Relaxed crystal structures

K6NiCrS6 (Cm), relaxed in r2SCAN:
{"group": "Cm", "cell": {"a": 8.386, "b": 12.748, "c": 7.534, "beta": 102.09}, "sites": [["Cr", "2a", 0.143, 0, 0.143], ["Ni", "2a", 0.8125, 0, 0.8589], ["S", "2a", 0.0845, 0, 0.8418], ["S", "2a", 0.8914, 0, 0.1852], ["S", "4b", 0.2727, 0.1391, 0.2666], ["S", "4b", 0.687, 0.1433, 0.7216], ["K", "4b", 0.9762, 0.2506, 0.9893], ["K", "4b", 0.9799, 0.1788, 0.5072], ["K", "2a", 0.6018, 0, 0.3665], ["K", "2a", 0.3747, 0, 0.6525]]}
